Relaxed point defects in Ag4SnTe5 (I4/m)

Each is one defect in a periodic cell, named by the atoms that it adds and removes. Nearby atoms may have rearranged, and its site needn't be the most stable one. Unless it was free, the lattice is the bulk crystal's, which may come from another functional.

One Sn vacancy (Ag20Sn4Te25), relaxed in r2SCAN+rVV10:
49
Lattice="0 9.3005 0 4.6502 -4.6502 14.6698 18.601 0 29.3397" pbc="T T T"
Ag 0.987 6.551 2.913
Te 1.787 3.747 2.977
Te 2.841 0.866 5.864
Ag 1.919 3.656 5.888
Ag 3.656 7.382 5.888
Te 5.516 1.809 8.806
Te 3.784 7.491 8.806
Sn 4.65 4.65 9.053
Te 6.437 -0.903 11.693
Ag 5.637 1.901 11.756
Ag 7.399 5.637 11.756
Te 4.65 4.65 11.94
Ag 6.505 -0.964 14.67
Te 9.3 0 14.67
Te 5.702 1.738 14.67
Ag 8.336 2.795 14.67
Te 7.563 5.702 14.67
Ag 7.399 -3.664 17.583
Sn 9.3 0 17.641
Te 8.397 2.863 17.647
Te 10.204 6.437 17.647
Te 11.11 3.784 20.534
Ag 10.295 -2.731 20.558
Te 9.3 0 20.591
Ag 12.032 0.994 20.558
Te 13.951 4.65 23.418
Te 12.141 0.866 23.476
Ag 11.219 3.656 23.451
Ag 12.957 7.382 23.451
Te 13.048 -1.787 26.362
Te 14.854 1.787 26.362
Sn 13.951 4.65 26.369
Ag 15.852 8.314 26.426
Te 15.688 -1.052 29.34
Ag 14.915 1.855 29.34
Te 17.549 2.913 29.34
Ag 16.746 5.615 29.34
Te 18.601 0 32.07
Ag 15.852 -0.987 32.253
Ag 17.614 2.749 32.253
Te 16.814 5.553 32.317
Sn 18.601 0 34.956
Te 19.467 -2.841 35.204
Te 17.735 2.841 35.204
Ag 19.595 -2.731 38.121
Ag 21.332 0.994 38.121
Te 20.41 3.784 38.145
Te 21.464 0.903 41.032
Ag 22.264 -1.901 41.096
